Relaxed structures from a DFT study of the hcp Ru(0001) / about 7 Å of melt-quenched TiO / hcp Ru(0001) junction

They can include metastable forms and reference structures, such as a clean host or a free molecule. Learned potentials proposed many of the starting structures, and made any amorphous part.

The stack (O23Ru120Ti23), relaxed in r2SCAN under constraints:
166
Lattice="9.3681 0 0 -4.6841 8.1131 0 0 0 40" pbc="T T F"
Ru 3.123 0 6.5
Ru 7.807 0 6.5
Ru 0.781 1.352 6.5
Ru 5.465 1.352 6.5
Ru -1.561 2.704 6.5
Ru 3.123 2.704 6.5
Ru 0.781 4.057 6.5
Ru 5.465 4.057 6.5
Ru -1.561 5.409 6.5
Ru 3.123 5.409 6.5
Ru -3.903 6.761 6.5
Ru 0.781 6.761 6.5
Ru 0 0 8.631
Ru 4.684 0 8.631
Ru 2.342 1.352 8.631
Ru 7.026 1.352 8.631
Ru 0 2.704 8.631
Ru 4.684 2.704 8.631
Ru -2.342 4.057 8.631
Ru 2.342 4.057 8.631
Ru 0 5.409 8.631
Ru 4.684 5.409 8.631
Ru -2.342 6.761 8.631
Ru 2.342 6.761 8.631
Ru 3.115 0.001 10.771
Ru 7.809 0.009 10.761
Ru 0.779 1.349 10.769
Ru 5.454 1.355 10.769
Ru 3.124 2.699 10.767
Ru 7.801 2.707 10.76
Ru 5.454 4.046 10.775
Ru 0.784 4.06 10.756
Ru -1.573 5.404 10.759
Ru 3.131 5.409 10.767
Ru 5.457 6.748 10.753
Ru 0.777 6.767 10.754
Ru -0.016 5.406 12.826
Ru 2.346 6.752 12.842
Ru 2.342 1.364 12.882
Ru 7.012 1.365 12.871
Ru -0.002 2.703 12.863
Ru 4.676 2.704 12.929
Ru 2.361 4.062 12.853
Ru 6.992 4.057 12.875
Ru 4.685 5.38 12.921
Ru -2.363 6.749 12.887
Ru -0.002 8.106 12.878
Ru 4.692 8.087 12.873
Ru 7.822 0.004 14.946
Ru 0.801 4.098 14.935
Ru 0.767 1.326 15.022
Ru -1.558 2.718 14.975
Ru -1.533 5.447 15.045
Ru -3.886 6.743 15
Ru 0.778 6.728 14.969
Ru -1.588 8.085 15.006
Ru 5.461 1.286 15.08
Ru 3.054 2.709 15.085
Ru 3.143 5.414 15.127
Ru 5.401 3.979 15.323
Ti 0.556 3.112 17.027
Ti 7.217 1.697 17.081
Ti 4.139 1.814 17.105
Ti -0.56 6.879 17.079
Ti 2.504 7.116 17.113
Ti -2.592 4.709 17.195
Ti 1.118 0.165 17.254
Ti 3.311 4.524 17.375
O -3.455 6.429 17.825
O 8.519 0.35 18
O -1.153 3.152 18.054
O 3.225 0.295 18.162
O 1.493 4.313 18.174
O 0.986 7.042 18.392
O 5.733 1.516 18.501
O -1.127 5.698 18.649
O 3.261 6.046 18.727
O 3.567 2.956 18.786
O 6.18 4.293 19.117
Ti 2.237 1.448 19.549
Ti -2.755 6.386 19.604
Ti 4.639 0.072 19.66
Ti 1.579 5.548 19.663
Ti 5.147 2.851 19.79
Ti -1.185 3.998 19.774
Ti 4.158 7.839 19.778
O 0.494 4.086 20.537
O -1.846 7.889 20.644
O 0.478 1.101 20.712
O 5.093 6.481 20.71
O 0.547 6.805 20.949
O 7.469 2.746 20.974
O 7.569 0.009 21.076
O 5.146 1.321 21.055
O -1.864 5.323 21.13
O 2.651 5.18 21.179
O 2.595 2.35 21.346
O 5.035 3.882 21.449
Ti 8.431 1.496 22.171
Ti 1.616 3.881 22.206
Ti 4.224 5.538 22.226
Ti 6.058 0.039 22.333
Ti 1.795 0.79 22.297
Ti -0.994 6.641 22.305
Ti 6.812 4.01 22.433
Ti 4.225 2.421 22.523
Ru 3.179 0.44 24.284
Ru 0.744 1.846 24.297
Ru -3.931 7.191 24.323
Ru 7.804 0.43 24.401
Ru 5.556 1.811 24.409
Ru -1.51 3.156 24.44
Ru 0.736 4.555 24.393
Ru 0.752 7.165 24.449
Ru 3.065 3.258 24.455
Ru 5.422 4.575 24.469
Ru -1.606 5.802 24.45
Ru 3.1 5.89 24.452
Ru 1.558 0.46 26.461
Ru 3.9 1.81 26.509
Ru 1.517 3.162 26.55
Ru 3.917 7.226 26.533
Ru 6.232 0.457 26.565
Ru -0.792 1.792 26.573
Ru 6.243 3.163 26.563
Ru -0.783 4.515 26.603
Ru 3.879 4.523 26.58
Ru -3.144 5.905 26.567
Ru 1.544 5.853 26.598
Ru -0.799 7.231 26.577
Ru 3.102 0.475 28.66
Ru 7.793 0.46 28.669
Ru 0.774 1.805 28.656
Ru 5.445 1.815 28.679
Ru -1.576 3.158 28.679
Ru 3.104 3.16 28.672
Ru 0.766 4.514 28.688
Ru 5.449 4.521 28.673
Ru -1.584 5.877 28.675
Ru 3.11 5.88 28.674
Ru -3.913 7.24 28.675
Ru 0.762 7.23 28.676
Ru 1.543 0.466 30.804
Ru 6.227 0.466 30.804
Ru -0.799 1.818 30.804
Ru 3.885 1.818 30.804
Ru 1.543 3.17 30.804
Ru 6.227 3.17 30.804
Ru -0.799 4.522 30.804
Ru 3.885 4.522 30.804
Ru -3.141 5.874 30.804
Ru 1.543 5.874 30.804
Ru -0.799 7.227 30.804
Ru 3.885 7.227 30.804
Ru 3.105 0.466 32.935
Ru 7.789 0.466 32.935
Ru 0.763 1.818 32.935
Ru 5.447 1.818 32.935
Ru -1.579 3.17 32.935
Ru 3.105 3.17 32.935
Ru 0.763 4.522 32.935
Ru 5.447 4.522 32.935
Ru -1.579 5.874 32.935
Ru 3.105 5.874 32.935
Ru -3.921 7.227 32.935
Ru 0.763 7.227 32.935

The stack (O23Ru120Ti23), relaxed in r2SCAN under constraints:
166
Lattice="9.3681 0 0 -4.6841 8.1131 0 0 0 40" pbc="T T F"
Ru 3.123 0 6.5
Ru 7.807 0 6.5
Ru 0.781 1.352 6.5
Ru 5.465 1.352 6.5
Ru -1.561 2.704 6.5
Ru 3.123 2.704 6.5
Ru 0.781 4.057 6.5
Ru 5.465 4.057 6.5
Ru -1.561 5.409 6.5
Ru 3.123 5.409 6.5
Ru -3.903 6.761 6.5
Ru 0.781 6.761 6.5
Ru 0 0 8.631
Ru 4.684 0 8.631
Ru 2.342 1.352 8.631
Ru 7.026 1.352 8.631
Ru 0 2.704 8.631
Ru 4.684 2.704 8.631
Ru -2.342 4.057 8.631
Ru 2.342 4.057 8.631
Ru 0 5.409 8.631
Ru 4.684 5.409 8.631
Ru -2.342 6.761 8.631
Ru 2.342 6.761 8.631
Ru 7.805 0 10.768
Ru 0.769 1.348 10.77
Ru 5.468 1.347 10.766
Ru 3.121 2.698 10.764
Ru 7.803 2.705 10.758
Ru 0.772 4.059 10.767
Ru 5.456 4.055 10.762
Ru -1.562 5.414 10.767
Ru 3.119 5.408 10.762
Ru 0.78 6.763 10.765
Ru 5.453 6.764 10.776
Ru -1.56 8.11 10.762
Ru 7.008 4.045 12.849
Ru 4.686 0 12.905
Ru 2.319 1.34 12.87
Ru 7.033 1.359 12.892
Ru -0.009 2.701 12.874
Ru 4.688 2.7 12.867
Ru 2.324 4.058 12.858
Ru 0.006 5.414 12.877
Ru 4.675 5.406 12.882
Ru -2.363 6.758 12.879
Ru 2.346 6.758 12.899
Ru -4.684 8.112 12.907
Ru 3.095 2.72 14.929
Ru -1.606 8.112 14.947
Ru -1.547 2.708 14.99
Ru -1.582 5.383 14.955
Ru 3.131 5.404 14.976
Ru 0.76 6.752 15.027
Ru 3.106 8.092 15.007
Ru 5.447 1.316 15.057
Ru 0.845 1.401 15.121
Ru 0.775 4.05 15.074
Ru 5.475 4.08 15.089
Ru -3.864 6.733 15.14
Ti 4.452 3.018 17.124
Ti 4.58 0.207 17.162
Ti 7.631 1.699 17.179
Ti 1.726 3.143 17.235
Ti -0.16 5.421 17.21
Ti 3.106 6.529 17.208
Ti 1.388 0.044 17.267
Ti 6.36 5.14 17.276
O 8.772 0.154 17.803
O -1.686 6.812 17.776
O 3.116 1.412 17.855
O 3.088 4.388 17.895
O 5.78 1.697 18.036
O -1.692 3.754 18.001
O 1.158 6.959 17.972
O 1.345 2.614 19.135
Ti 6.286 2.987 19.414
Ti -0.24 3.542 19.395
Ti 4.2 4.881 19.426
O 6.085 5.211 19.398
O -0.273 5.469 19.388
O 3.207 6.55 19.39
O -3.266 8.077 19.437
O 8.023 1.891 19.51
Ti -1.948 6.581 19.715
Ti 8.727 0.146 19.821
Ti 2.811 1.55 19.86
O 4.262 2.951 19.898
Ti 1.113 6.867 19.931
O -0.583 7.97 20.347
O 6.829 0.062 21.014
O -0.173 3.538 21.33
O 6.301 3.021 21.444
O 1.524 5.689 21.354
O 4.238 5.155 21.477
O 2.341 2.446 21.6
O -1.925 5.881 21.55
O 4.719 7.75 21.58
Ti 4.235 3.28 22.231
Ti 2.963 6.715 22.32
Ti 1.338 4.075 22.402
Ti 1.211 0.993 22.499
Ti 6.449 1.332 22.492
Ti -1.643 4.047 22.488
Ti 5.667 6.118 22.52
Ti -0.873 7.343 22.502
Ru 4.916 1.554 24.317
Ru 2.615 0.162 24.392
Ru 7.357 0.184 24.546
Ru 0.265 1.62 24.519
Ru 2.688 2.927 24.53
Ru 5.011 4.229 24.519
Ru 2.62 5.551 24.531
Ru 0.382 6.96 24.489
Ru 7.303 2.83 24.59
Ru 0.266 4.26 24.576
Ru -2.024 5.59 24.593
Ru 4.922 6.963 24.572
Ru 1.064 0.199 26.689
Ru 5.746 0.186 26.667
Ru 3.41 1.514 26.665
Ru 8.105 1.525 26.721
Ru 1.078 2.878 26.682
Ru 5.735 2.877 26.664
Ru -1.28 4.235 26.724
Ru 3.429 4.229 26.657
Ru 1.066 5.6 26.683
Ru 5.756 5.599 26.67
Ru 3.4 6.925 26.727
Ru -1.245 6.958 26.678
Ru 2.63 0.189 28.787
Ru 7.309 0.182 28.798
Ru 0.288 1.54 28.805
Ru 4.966 1.535 28.787
Ru 2.637 2.883 28.791
Ru 7.303 2.887 28.802
Ru 0.295 4.241 28.794
Ru 4.978 4.244 28.797
Ru -2.053 5.604 28.794
Ru 2.631 5.582 28.798
Ru 0.293 6.949 28.795
Ru 4.977 6.946 28.796
Ru 1.067 0.187 30.927
Ru 5.751 0.187 30.927
Ru 3.409 1.539 30.927
Ru 8.093 1.539 30.927
Ru 1.067 2.892 30.927
Ru 5.751 2.892 30.927
Ru -1.275 4.244 30.927
Ru 3.409 4.244 30.927
Ru 1.067 5.596 30.927
Ru 5.751 5.596 30.927
Ru -1.275 6.948 30.927
Ru 3.409 6.948 30.927
Ru 2.629 0.187 33.058
Ru 7.313 0.187 33.058
Ru 0.286 1.539 33.058
Ru 4.971 1.539 33.058
Ru 2.629 2.892 33.058
Ru 7.313 2.892 33.058
Ru 0.286 4.244 33.058
Ru 4.971 4.244 33.058
Ru -2.056 5.596 33.058
Ru 2.629 5.596 33.058
Ru 0.286 6.948 33.058
Ru 4.971 6.948 33.058

The stack (O23Ru120Ti23), relaxed in r2SCAN under constraints:
166
Lattice="9.3681 0 0 -4.6841 8.1131 0 0 0 40" pbc="T T F"
Ru 3.123 0 6.5
Ru 7.807 0 6.5
Ru 0.781 1.352 6.5
Ru 5.465 1.352 6.5
Ru -1.561 2.704 6.5
Ru 3.123 2.704 6.5
Ru 0.781 4.057 6.5
Ru 5.465 4.057 6.5
Ru -1.561 5.409 6.5
Ru 3.123 5.409 6.5
Ru -3.903 6.761 6.5
Ru 0.781 6.761 6.5
Ru 0 0 8.631
Ru 4.684 0 8.631
Ru 2.342 1.352 8.631
Ru 7.026 1.352 8.631
Ru 0 2.704 8.631
Ru 4.684 2.704 8.631
Ru -2.342 4.057 8.631
Ru 2.342 4.057 8.631
Ru 0 5.409 8.631
Ru 4.684 5.409 8.631
Ru -2.342 6.761 8.631
Ru 2.342 6.761 8.631
Ru 3.118 0.006 10.763
Ru 7.801 0.006 10.773
Ru 0.774 1.352 10.765
Ru 5.467 1.355 10.762
Ru 3.118 2.705 10.762
Ru 7.803 2.699 10.766
Ru 0.778 4.05 10.756
Ru 5.465 4.054 10.764
Ru -1.562 5.409 10.764
Ru 3.12 5.417 10.77
Ru 0.783 6.773 10.768
Ru 5.463 6.761 10.757
Ru -2.337 6.771 12.85
Ru 4.671 0.017 12.88
Ru 7.016 1.347 12.918
Ru 2.336 1.361 12.875
Ru -0.014 2.685 12.902
Ru 4.679 2.699 12.863
Ru -2.339 4.066 12.885
Ru 2.35 4.06 12.876
Ru -0.008 5.418 12.857
Ru 4.679 5.406 12.862
Ru 2.349 6.777 12.886
Ru 4.67 8.105 12.884
Ru 0.77 4.09 14.922
Ru -3.882 6.737 14.944
Ru 5.446 1.345 15.022
Ru 0.781 1.366 15.027
Ru -1.568 2.74 15.012
Ru 3.174 2.744 15.039
Ru 5.465 3.995 15.032
Ru -1.557 5.466 15.04
Ru 0.731 6.731 14.974
Ru 3.109 5.429 15.124
Ru -1.581 8.097 15.096
Ru 7.803 0.004 15.171
Ti 0.112 2.671 17.083
Ti 1.505 5.406 17.125
Ti 4.727 7.389 17.056
Ti 6.551 1.008 17.234
Ti 2.742 1.587 17.182
Ti 3.987 4.29 17.184
Ti -2.383 4.474 17.181
Ti -0.569 7.197 17.323
O 1.907 3.541 17.82
O 5.406 5.542 17.802
O 4.503 1.004 17.919
O 7.687 2.597 17.939
O -0.461 5.159 17.85
O 0.836 0.934 17.967
O 1.382 7.164 17.967
O -1.804 7.059 19.028
O 4.277 3.576 19.184
O 6.585 0.915 19.442
O 2.683 1.734 19.541
Ti 1.615 0.163 19.569
O -2.459 4.441 19.585
Ti 2.457 7.008 19.608
O 4.455 7.229 19.603
Ti 4.692 1.7 19.757
Ti 2.356 3.879 19.764
Ti -0.748 5.25 19.767
Ti 4.956 5.337 19.752
Ti 7.537 2.548 19.982
O 1.294 5.515 19.956
O -0.108 3.459 20.192
O 5.93 2.691 21.143
O 4.391 0.76 21.349
O 1.457 0.217 21.49
O 8.252 1.556 21.523
O -0.878 6.055 21.462
O 2.292 7.382 21.543
O 2.267 3.325 21.635
O 5.33 5.533 21.646
Ti 6.207 1.036 22.345
Ti 0.257 2.917 22.339
Ti 4.193 7.96 22.338
Ti 0.847 6.236 22.447
Ti 2.939 1.508 22.491
Ti 3.54 4.671 22.534
Ti -2.361 6.752 22.494
Ti 6.34 3.969 22.612
Ru 0.463 1.688 24.412
Ru 0.421 7.204 24.429
Ru 5.14 1.787 24.473
Ru 7.549 3.07 24.494
Ru 0.411 4.43 24.462
Ru 2.798 5.808 24.455
Ru 2.76 0.352 24.583
Ru 7.526 0.395 24.596
Ru 2.794 3.056 24.595
Ru 5.103 4.446 24.636
Ru -1.928 5.74 24.557
Ru 5.135 7.168 24.583
Ru 1.236 0.374 26.707
Ru 5.911 0.377 26.67
Ru 3.59 1.727 26.696
Ru 8.266 1.72 26.715
Ru 1.225 3.087 26.677
Ru 5.937 3.06 26.694
Ru -1.078 4.416 26.708
Ru 3.553 4.429 26.727
Ru 1.226 5.784 26.669
Ru 5.929 5.785 26.718
Ru -1.087 7.125 26.733
Ru 3.577 7.121 26.7
Ru 2.795 0.374 28.812
Ru 7.473 0.371 28.811
Ru 0.459 1.727 28.794
Ru 5.138 1.724 28.804
Ru 2.789 3.073 28.814
Ru 7.48 3.075 28.808
Ru 0.461 4.433 28.813
Ru 5.133 4.424 28.809
Ru -1.883 5.772 28.814
Ru 2.786 5.787 28.802
Ru 0.461 7.137 28.805
Ru 5.133 7.131 28.818
Ru 1.229 0.373 30.94
Ru 5.913 0.373 30.94
Ru 3.571 1.725 30.94
Ru 8.255 1.725 30.94
Ru 1.229 3.077 30.94
Ru 5.913 3.077 30.94
Ru -1.113 4.43 30.94
Ru 3.571 4.43 30.94
Ru 1.229 5.782 30.94
Ru 5.913 5.782 30.94
Ru -1.113 7.134 30.94
Ru 3.571 7.134 30.94
Ru 2.79 0.373 33.071
Ru 7.474 0.373 33.071
Ru 0.448 1.725 33.071
Ru 5.132 1.725 33.071
Ru 2.79 3.077 33.071
Ru 7.474 3.077 33.071
Ru 0.448 4.43 33.071
Ru 5.132 4.43 33.071
Ru -1.894 5.782 33.071
Ru 2.79 5.782 33.071
Ru 0.448 7.134 33.071
Ru 5.132 7.134 33.071

The stack (O23Ru120Ti23, net moment 2.9 μB), relaxed in r2SCAN under constraints:
166
Lattice="9.3681 0 0 -4.6841 8.1131 0 0 0 40" pbc="T T F"
Ru 3.123 0 6.5
Ru 7.807 0 6.5
Ru 0.781 1.352 6.5
Ru 5.465 1.352 6.5
Ru -1.561 2.704 6.5
Ru 3.123 2.704 6.5
Ru 0.781 4.057 6.5
Ru 5.465 4.057 6.5
Ru -1.561 5.409 6.5
Ru 3.123 5.409 6.5
Ru -3.903 6.761 6.5
Ru 0.781 6.761 6.5
Ru 0 0 8.631
Ru 4.684 0 8.631
Ru 2.342 1.352 8.631
Ru 7.026 1.352 8.631
Ru 0 2.704 8.631
Ru 4.684 2.704 8.631
Ru -2.342 4.057 8.631
Ru 2.342 4.057 8.631
Ru 0 5.409 8.631
Ru 4.684 5.409 8.631
Ru -2.342 6.761 8.631
Ru 2.342 6.761 8.631
Ru 7.805 -0.001 10.768
Ru 0.769 1.348 10.769
Ru 5.467 1.347 10.766
Ru 3.121 2.699 10.764
Ru 7.804 2.706 10.758
Ru 0.773 4.06 10.767
Ru 5.456 4.056 10.762
Ru -1.562 5.414 10.767
Ru 3.119 5.408 10.763
Ru 0.78 6.763 10.765
Ru 5.453 6.764 10.777
Ru -1.561 8.11 10.763
Ru 7.009 4.046 12.848
Ru 4.686 0 12.903
Ru 2.319 1.34 12.871
Ru 7.034 1.359 12.888
Ru -0.008 2.702 12.872
Ru 4.687 2.701 12.866
Ru 2.325 4.059 12.863
Ru 0.007 5.414 12.878
Ru 4.674 5.407 12.885
Ru -2.363 6.757 12.879
Ru 2.346 6.758 12.901
Ru -4.684 8.112 12.908
Ru 3.096 2.721 14.932
Ru -1.607 8.11 14.946
Ru -1.55 2.705 14.985
Ru -1.58 5.383 14.955
Ru 3.13 5.406 14.983
Ru 0.759 6.752 15.024
Ru 3.105 8.09 15.007
Ru 5.447 1.315 15.052
Ru 0.846 1.403 15.117
Ru 0.773 4.046 15.082
Ru 5.48 4.084 15.088
Ru -3.863 6.736 15.138
Ti 4.47 3.032 17.118
Ti 4.58 0.223 17.16
Ti 7.636 1.728 17.188
Ti 1.749 3.158 17.248
Ti -0.146 5.429 17.216
Ti 3.116 6.556 17.215
Ti 1.396 0.06 17.275
Ti 6.373 5.154 17.282
O 8.774 0.185 17.801
O 3.119 1.423 17.845
O -1.674 6.824 17.774
O 3.111 4.4 17.9
O 5.788 1.714 18.035
O -1.674 3.762 17.988
O 1.165 6.982 17.959
O 1.355 2.632 19.15
Ti 6.299 3.013 19.431
Ti -0.226 3.557 19.404
Ti 4.223 4.913 19.425
O 6.121 5.205 19.409
O -0.268 5.476 19.386
O 3.218 6.57 19.393
O -3.268 8.062 19.426
O 8.042 1.913 19.521
Ti -1.927 6.607 19.715
Ti 8.752 0.166 19.834
Ti 2.841 1.572 19.876
O 4.287 3.002 19.944
Ti 1.126 6.895 19.929
O -0.598 8.004 20.379
O 6.871 0.094 21.047
O -0.159 3.579 21.343
O 1.522 5.741 21.394
O 6.325 3.048 21.474
O 4.258 5.201 21.493
O -1.91 5.912 21.56
O 4.763 7.792 21.606
O 2.367 2.503 21.662
Ti 4.264 3.317 22.236
Ti 2.991 6.749 22.32
Ti 1.35 4.12 22.413
Ti 1.251 1.037 22.511
Ti 6.482 1.358 22.511
Ti -1.628 4.078 22.505
Ti 5.693 6.15 22.537
Ti -0.844 7.356 22.524
Ru 4.944 1.585 24.343
Ru 2.643 0.186 24.401
Ru 0.292 1.642 24.54
Ru 5.042 4.258 24.54
Ru 0.412 6.988 24.51
Ru 7.386 0.21 24.568
Ru 7.335 2.856 24.609
Ru 2.722 2.958 24.552
Ru 0.298 4.284 24.591
Ru -1.994 5.618 24.611
Ru 2.651 5.581 24.552
Ru 4.95 6.993 24.594
Ru 1.093 0.225 26.708
Ru 5.774 0.212 26.687
Ru 3.439 1.541 26.683
Ru 8.133 1.551 26.744
Ru 1.107 2.903 26.7
Ru 5.765 2.903 26.681
Ru -1.252 4.261 26.742
Ru 3.456 4.255 26.673
Ru 1.095 5.626 26.701
Ru 5.785 5.626 26.687
Ru -1.215 6.985 26.698
Ru 3.428 6.951 26.747
Ru 2.658 0.215 28.807
Ru 7.337 0.208 28.817
Ru 0.317 1.566 28.825
Ru 4.995 1.562 28.806
Ru 2.666 2.909 28.809
Ru 7.331 2.913 28.821
Ru 0.324 4.268 28.813
Ru 5.007 4.27 28.816
Ru -2.025 5.63 28.813
Ru 2.66 5.608 28.817
Ru 0.321 6.975 28.814
Ru 5.006 6.971 28.815
Ru 1.096 0.213 30.946
Ru 5.78 0.213 30.946
Ru 3.438 1.566 30.946
Ru 8.122 1.566 30.946
Ru 1.096 2.918 30.946
Ru 5.78 2.918 30.946
Ru -1.246 4.27 30.946
Ru 3.438 4.27 30.946
Ru 1.096 5.622 30.946
Ru 5.78 5.622 30.946
Ru -1.246 6.974 30.946
Ru 3.438 6.974 30.946
Ru 2.657 0.213 33.077
Ru 7.341 0.213 33.077
Ru 0.315 1.566 33.077
Ru 4.999 1.566 33.077
Ru 2.657 2.918 33.077
Ru 7.341 2.918 33.077
Ru 0.315 4.27 33.077
Ru 4.999 4.27 33.077
Ru -2.027 5.622 33.077
Ru 2.657 5.622 33.077
Ru 0.315 6.974 33.077
Ru 4.999 6.974 33.077

One of the parted halves (O19Ru60Ti17), relaxed in r2SCAN with the first 24 atoms held:
96
Lattice="9.3681 0 0 -4.6841 8.1131 0 0 0 40" pbc="T T F"
Ru 3.123 0 6.5
Ru 7.807 0 6.5
Ru 0.781 1.352 6.5
Ru 5.465 1.352 6.5
Ru -1.561 2.704 6.5
Ru 3.123 2.704 6.5
Ru 0.781 4.057 6.5
Ru 5.465 4.057 6.5
Ru -1.561 5.409 6.5
Ru 3.123 5.409 6.5
Ru -3.903 6.761 6.5
Ru 0.781 6.761 6.5
Ru 0 0 8.631
Ru 4.684 0 8.631
Ru 2.342 1.352 8.631
Ru 7.026 1.352 8.631
Ru 0 2.704 8.631
Ru 4.684 2.704 8.631
Ru -2.342 4.057 8.631
Ru 2.342 4.057 8.631
Ru 0 5.409 8.631
Ru 4.684 5.409 8.631
Ru -2.342 6.761 8.631
Ru 2.342 6.761 8.631
Ru 0.776 6.762 10.749
Ru 3.114 0.006 10.762
Ru 7.805 0.003 10.766
Ru 0.777 1.35 10.765
Ru 5.465 1.357 10.765
Ru 3.122 2.705 10.762
Ru 7.802 2.703 10.757
Ru 5.451 4.047 10.768
Ru 0.785 4.06 10.763
Ru -1.566 5.403 10.759
Ru 3.123 5.406 10.767
Ru 5.454 6.755 10.753
Ru -0.009 5.397 12.845
Ru 4.682 0 12.868
Ru 2.322 1.374 12.864
Ru 7.02 1.357 12.885
Ru 0.005 2.711 12.87
Ru 4.67 2.705 12.925
Ru 2.354 4.055 12.884
Ru 6.975 4.063 12.856
Ru 4.673 5.385 12.88
Ru 2.329 6.745 12.861
Ru -2.357 6.757 12.872
Ru -4.678 8.109 12.886
Ru -1.571 2.754 14.942
Ru 3.098 0.035 14.975
Ru 0.849 4.139 15.028
Ru -1.548 5.419 15.006
Ru 0.728 6.742 14.975
Ru 5.486 6.713 14.959
Ru 3.12 8.07 14.979
Ru 0.759 1.31 15.096
Ru 5.493 1.285 15.064
Ru 3.039 2.685 15.085
Ru 3.137 5.436 15.112
Ru 5.361 4.031 15.287
Ti 7.398 1.576 17.004
Ti 0.378 3 16.982
Ti -0.965 7.038 17.026
Ti 4.432 1.861 17.113
Ti -2.666 4.643 17.129
Ti -4.113 7.952 17.134
Ti 2.146 6.92 17.18
Ti 2.936 4.224 17.379
O -2.793 6.567 17.818
O -1.304 3.311 18.022
O 8.184 0.043 18.151
O 3.509 0.545 18.242
O 0.529 6.855 18.339
O 5.997 1.813 18.364
O 1.376 3.504 18.554
O 2.7 5.659 18.652
O 3.754 3.003 18.859
Ti 2.089 1.663 19.116
O 6.164 4.533 19.328
Ti 5.394 2.831 19.729
Ti 1.096 5.457 19.728
Ti -2.98 6.569 19.734
Ti -1.27 4.013 19.774
Ti -0.352 7.773 19.918
Ti 4.049 8.092 20.033
O 0.394 1.594 20.087
O -1.096 5.938 20.05
O 2.495 0.081 20.401
O 4.778 6.542 20.587
O 4.891 1.359 20.85
O 1.29 7.048 20.927
O 0.39 4.12 21.012
O 7.109 2.802 21.07
Ti 6.529 0.606 21.52
Ti -0.407 2.487 21.505
O 8.331 0.642 21.958

One of the parted halves (O19Ru60Ti17, net moment 0.3 μB), relaxed in r2SCAN with the first 24 atoms held:
96
Lattice="9.3681 0 0 -4.6841 8.1131 0 0 0 40" pbc="T T F"
Ru 3.123 0 6.5
Ru 7.807 0 6.5
Ru 0.781 1.352 6.5
Ru 5.465 1.352 6.5
Ru -1.561 2.704 6.5
Ru 3.123 2.704 6.5
Ru 0.781 4.057 6.5
Ru 5.465 4.057 6.5
Ru -1.561 5.409 6.5
Ru 3.123 5.409 6.5
Ru -3.903 6.761 6.5
Ru 0.781 6.761 6.5
Ru 0 0 8.631
Ru 4.684 0 8.631
Ru 2.342 1.352 8.631
Ru 7.026 1.352 8.631
Ru 0 2.704 8.631
Ru 4.684 2.704 8.631
Ru -2.342 4.057 8.631
Ru 2.342 4.057 8.631
Ru 0 5.409 8.631
Ru 4.684 5.409 8.631
Ru -2.342 6.761 8.631
Ru 2.342 6.761 8.631
Ru 0.776 6.762 10.749
Ru 3.113 0.007 10.76
Ru 7.807 0.003 10.767
Ru 0.778 1.349 10.766
Ru 5.465 1.357 10.766
Ru 3.122 2.703 10.762
Ru 7.802 2.703 10.757
Ru 5.451 4.047 10.767
Ru 0.785 4.059 10.764
Ru -1.566 5.402 10.759
Ru 3.123 5.406 10.765
Ru 5.454 6.756 10.753
Ru -0.008 5.397 12.845
Ru 4.682 0 12.865
Ru 2.318 1.372 12.868
Ru 7.022 1.355 12.882
Ru 0.005 2.708 12.872
Ru 4.671 2.704 12.923
Ru 2.357 4.052 12.881
Ru 6.975 4.062 12.855
Ru 4.673 5.382 12.876
Ru 2.329 6.745 12.86
Ru -2.352 6.757 12.868
Ru -4.676 8.109 12.893
Ru -1.573 2.753 14.938
Ru 3.109 0.036 14.975
Ru 0.853 4.148 15.022
Ru -1.546 5.413 15.012
Ru 0.725 6.748 14.973
Ru 5.49 6.699 14.953
Ru 3.115 8.071 14.979
Ru 0.76 1.318 15.139
Ru 5.496 1.286 15.063
Ru 3.044 2.682 15.085
Ru 3.14 5.44 15.114
Ru 5.356 4.024 15.293
Ti 7.389 1.58 17.008
Ti 0.335 3.059 16.971
Ti -0.988 7.023 17.03
Ti 4.433 1.843 17.118
Ti 6.673 4.646 17.135
Ti -4.168 7.89 17.085
Ti 2.113 6.908 17.177
Ti 2.951 4.217 17.365
O -2.821 6.567 17.815
O -1.335 3.332 18.039
O 8.155 0.037 18.139
O 3.483 0.53 18.231
O 5.987 1.776 18.389
O 0.495 6.796 18.352
O 1.38 3.503 18.527
O 2.717 5.649 18.621
O 3.748 2.986 18.861
Ti 2.092 1.655 19.136
O 6.115 4.538 19.317
Ti 5.391 2.819 19.742
Ti 1.116 5.399 19.712
Ti -3.019 6.567 19.736
Ti -1.324 4.048 19.791
Ti -0.401 7.792 19.919
Ti 4.025 8.085 20.018
O 0.371 1.578 20.061
O -1.163 5.95 20.106
O 2.459 0.084 20.415
O 4.744 6.536 20.592
O 4.862 1.366 20.884
O 1.249 7.043 20.914
O 0.367 4.095 20.99
O 7.085 2.812 21.068
Ti 6.481 0.578 21.538
Ti -0.417 2.463 21.524
O 8.296 0.632 21.932
